Relaxed structures: Fdd2 Ba3P4(010) on Pbcn CaNb2O6(100)

2 cells of Ba3P4(010) on 3 of CaNb2O6(100), with [101] along [01-1]; the film is strained by +1.9% and −4.1% in the plane and +1.1% along its normal. The learned potential PET-MAD placed the film on the substrate, for up to three pairs of terminations. DFT then relaxed up to 6 Å on each side of the interface, with the rest of the substrate held and the rest of the film rigid, and the same atoms of each slab alone.

The interface (30 Ba, 18 Ca, 36 Nb, 108 O and 40 P atoms), relaxed in r2SCAN+rVV10:
232
Lattice="5.2063 5.7365 0 -10.4126 5.7365 0 0 0 60.48" pbc="T T F"
Ca -6.434 4.185 7.927
Ca -1.227 4.185 7.927
Ca -6.434 9.922 7.927
O -2.04 2.338 8.713
O -7.246 8.075 8.713
O -2.04 8.075 8.713
O -4.622 3.453 8.85
O 0.584 3.453 8.85
O -4.622 9.189 8.85
O -0.143 0.3 8.918
O -5.349 6.037 8.918
O -0.143 6.037 8.918
O -7.862 5.35 9.015
O -2.656 5.35 9.015
O 2.55 5.35 9.015
Nb -1.559 1.117 9.905
Nb -6.765 6.853 9.905
Nb -1.558 6.853 9.905
Nb -4.157 4.713 10.017
Nb 1.049 4.713 10.017
Nb -4.157 10.45 10.017
O -5.86 4.96 11.149
O -0.654 4.96 11.149
O -8.476 6.572 11.099
O -3.269 6.572 11.099
O 1.937 6.572 11.099
O -5.86 10.697 11.149
O -0.654 2.091 11.325
O -5.861 7.827 11.325
O -0.654 7.827 11.325
O -3.252 3.67 11.372
O 1.954 3.67 11.372
O -3.252 9.406 11.372
Nb 1.037 1.8 12.515
Nb -6.767 3.944 12.519
Nb -1.561 3.944 12.519
Nb -4.169 7.537 12.515
Nb 1.037 7.537 12.515
Nb -6.767 9.68 12.519
O -2.663 2.479 13.507
O -5.266 3.258 13.507
O -0.059 3.258 13.507
O -7.869 8.215 13.507
O -2.663 8.215 13.507
O -5.266 8.994 13.507
O 0.49 0.541 13.659
O -7.319 5.195 13.659
O -2.113 5.195 13.659
O 3.093 5.195 13.659
O -4.716 6.278 13.659
O 0.49 6.278 13.659
Ca -1.302 1.287 14.988
Ca -3.905 4.449 14.988
Ca 1.302 4.449 14.988
Ca -6.508 7.024 14.988
Ca -1.302 7.024 14.988
Ca -3.905 10.186 14.988
O -5.697 5.195 16.317
O -0.49 5.195 16.317
O 4.716 5.195 16.317
O -8.3 6.278 16.317
O -3.093 6.278 16.317
O 2.113 6.278 16.317
O 0.059 2.479 16.469
O -2.544 3.258 16.469
O 2.663 3.258 16.469
O -5.147 8.215 16.469
O 0.059 8.215 16.469
O -2.544 8.994 16.469
Nb 1.562 1.794 17.46
Nb -6.248 3.942 17.46
Nb -1.041 3.942 17.46
Nb -3.644 7.531 17.46
Nb 1.562 7.531 17.46
Nb -6.248 9.679 17.46
O -1.957 2.077 18.624
O -4.56 3.659 18.624
O 0.647 3.659 18.624
O -7.163 7.814 18.624
O -1.957 7.814 18.624
O -4.56 9.396 18.624
O 0.647 0.791 18.842
O -7.163 4.945 18.842
O -1.956 4.945 18.842
O 3.25 4.945 18.842
O -4.56 6.528 18.842
O 0.647 6.528 18.842
Nb -1.041 1.074 20.006
Nb -3.644 4.662 20.006
Nb 1.562 4.662 20.006
Nb -6.248 6.811 20.006
Nb -1.041 6.811 20.006
Nb -3.644 10.399 20.006
O -5.147 5.347 20.998
O 0.059 5.347 20.998
O -7.75 6.126 20.998
O -2.544 6.126 20.998
O 2.663 6.126 20.998
O -5.147 11.084 20.998
O -0.49 2.327 21.15
O -3.093 3.41 21.15
O 2.113 3.41 21.15
O -5.697 8.063 21.15
O -0.49 8.063 21.15
O -3.093 9.146 21.15
Ca 1.302 1.581 22.479
Ca -6.508 4.156 22.479
Ca -1.302 4.156 22.479
Ca -3.905 7.317 22.479
Ca 1.302 7.317 22.479
Ca -6.508 9.892 22.479
O -2.113 2.327 23.807
O -4.716 3.41 23.807
O 0.49 3.41 23.807
O -7.319 8.063 23.807
O -2.113 8.063 23.807
O -4.716 9.146 23.807
O -0.059 0.39 23.959
O -7.869 5.347 23.959
O -2.663 5.347 23.959
O 2.544 5.347 23.959
O -5.266 6.126 23.959
O -0.059 6.126 23.959
Nb -1.569 1.068 24.948
Nb -4.165 4.661 24.944
Nb 1.039 4.66 24.948
Nb -6.785 6.795 24.936
Nb -1.571 6.806 24.948
Nb -4.178 10.399 24.948
O -0.653 4.931 26.094
O -5.849 4.954 26.107
O -8.47 6.523 26.143
O -3.278 6.526 26.129
O 1.938 6.523 26.132
O -5.853 10.668 26.109
O -3.271 3.625 26.329
O -3.26 9.393 26.312
O -0.659 2.026 26.363
O 1.927 3.64 26.351
O -5.894 7.794 26.358
O -0.674 7.792 26.363
Nb 1.044 1.77 27.548
Nb -6.782 3.939 27.456
Nb -1.573 3.915 27.454
Nb -4.248 7.481 27.51
Nb 1.029 7.523 27.522
Nb -6.789 9.674 27.482
O -5.312 3.245 28.491
O -0.089 3.222 28.464
O -2.11 5.223 28.537
O -2.786 8.303 28.497
O -5.324 8.967 28.513
O -2.739 2.56 28.574
O -7.284 5.198 28.619
O 3.145 5.239 28.593
O -7.929 8.283 28.57
O -4.718 6.273 28.732
O 0.533 6.3 28.723
O -9.819 6.282 28.799
Ca -3.838 10.068 29.719
Ca -3.843 4.401 29.766
Ca 1.333 4.406 29.75
Ba -1.486 7.154 30.332
Ba -1.222 1.419 30.511
Ba -6.712 6.992 30.726
P -0.749 4.348 31.629
P -2.294 9.823 32.148
P -5.292 3.873 32.162
P 2.932 4.556 32.209
P -4.176 5.827 32.263
P 1.057 3.256 32.42
Ba 0.523 6.601 33.234
P 3.435 6.133 33.736
Ba -2.449 3.939 34.146
Ba -4.778 9.697 34.058
P -4.536 6.509 34.265
Ba -6.284 4.025 35.405
Ba 1.754 3.616 35.608
P -0.737 6.042 35.862
P -8.629 6.126 35.921
Ba -0.952 0.98 37.23
P -1.234 4.355 37.165
Ba -3.555 6.717 37.23
P -3.837 10.092 37.165
P -3.292 3.419 37.285
P -5.896 9.155 37.285
P -4.872 4.229 38.627
P 2.937 4.229 38.627
Ba -7.341 6.67 38.752
Ba 0.468 6.67 38.752
Ba -2.131 3.8 40.311
Ba -4.734 9.537 40.311
P 0.333 1.361 40.438
P -2.27 7.098 40.438
Ba -6.154 3.847 41.836
Ba 1.655 3.847 41.836
P -8.495 6.289 41.777
P -0.686 6.289 41.777
P -6.434 7.217 41.894
P 1.375 7.217 41.894
P -3.384 3.201 43.227
P -5.987 8.937 43.227
Ba -0.991 0.901 43.35
Ba -3.595 6.637 43.35
Ba -7.499 6.64 44.922
Ba 0.31 6.64 44.922
P 0.514 3.207 45.044
P -2.089 8.944 45.044
P 0.068 1.487 46.374
Ba -2.254 3.849 46.439
P -2.535 7.223 46.374
Ba -4.857 9.585 46.439
P -4.594 6.287 46.494
P 3.215 6.287 46.494
P -6.171 7.099 47.836
P 1.638 7.099 47.836
Ba -6.076 3.813 47.995
Ba 1.733 3.813 47.995
Ba -0.777 0.915 49.522
Ba -3.38 6.652 49.522
P -0.996 4.209 49.742
P -3.599 9.945 49.742
Ba -7.29 6.738 50.823
Ba 0.519 6.738 50.823
P 0.615 3.431 51.139
P -5.138 4.362 51.111
P 2.671 4.362 51.111
P -1.988 9.168 51.139
P -4.621 6.055 52.442
P 3.188 6.055 52.442
Ba -2.313 3.615 52.555
Ba -4.917 9.352 52.555

The strained slab of Fdd2 Ba3P4(010) alone (30 Ba and 40 P atoms), relaxed in r2SCAN+rVV10:
70
Lattice="5.2063 5.7365 0 -10.4126 5.7365 0 0 0 34.56" pbc="T T F"
Ba -0.771 0.892 6.528
Ba -3.374 6.629 6.528
P -1.065 4.231 6.686
P -3.668 9.968 6.686
P 0.519 3.473 8.044
P -5.193 4.344 8.003
P 2.616 4.344 8.003
P -2.083 9.209 8.044
Ba -7.587 6.666 8.258
Ba 0.223 6.666 8.258
P -4.682 6.078 9.36
P 3.127 6.078 9.36
Ba -2.357 3.749 9.584
Ba -4.96 9.486 9.583
Ba -6.232 3.833 11.126
Ba 1.578 3.833 11.126
P -8.652 6.122 11.288
P -0.843 6.122 11.288
P -1.281 4.397 12.608
P -3.884 10.133 12.608
Ba -0.999 1.022 12.673
P -3.339 3.46 12.727
Ba -3.603 6.758 12.673
P -5.943 9.197 12.727
P -4.919 4.27 14.07
P 2.89 4.27 14.07
Ba -7.388 6.711 14.194
Ba 0.421 6.711 14.194
Ba -2.178 3.842 15.754
Ba -4.782 9.578 15.754
P 0.286 1.403 15.881
P -2.317 7.139 15.881
P -8.542 6.33 17.22
P -0.733 6.33 17.22
Ba -6.202 3.888 17.279
Ba 1.608 3.888 17.279
P -6.481 7.259 17.337
P 1.328 7.259 17.337
P -3.431 3.242 18.67
P -6.034 8.979 18.67
Ba -1.038 0.942 18.793
Ba -3.642 6.679 18.793
Ba -7.546 6.681 20.365
Ba 0.263 6.681 20.365
P 0.467 3.249 20.487
P -2.136 8.985 20.487
P 0.021 1.528 21.817
P -2.582 7.265 21.817
Ba -2.301 3.89 21.882
P -4.641 6.328 21.937
P 3.168 6.328 21.937
Ba -4.904 9.627 21.882
P -6.219 7.141 23.279
P 1.591 7.141 23.279
Ba -6.123 3.854 23.438
Ba 1.686 3.854 23.438
Ba -0.824 0.956 24.965
Ba -3.427 6.693 24.965
P -1.043 4.25 25.185
P -3.646 9.987 25.185
Ba -7.337 6.779 26.266
Ba 0.472 6.779 26.266
P 0.568 3.473 26.582
P -5.186 4.404 26.554
P 2.624 4.404 26.554
P -2.035 9.209 26.582
P -4.668 6.097 27.885
P 3.141 6.097 27.885
Ba -2.36 3.657 27.998
Ba -4.964 9.393 27.998
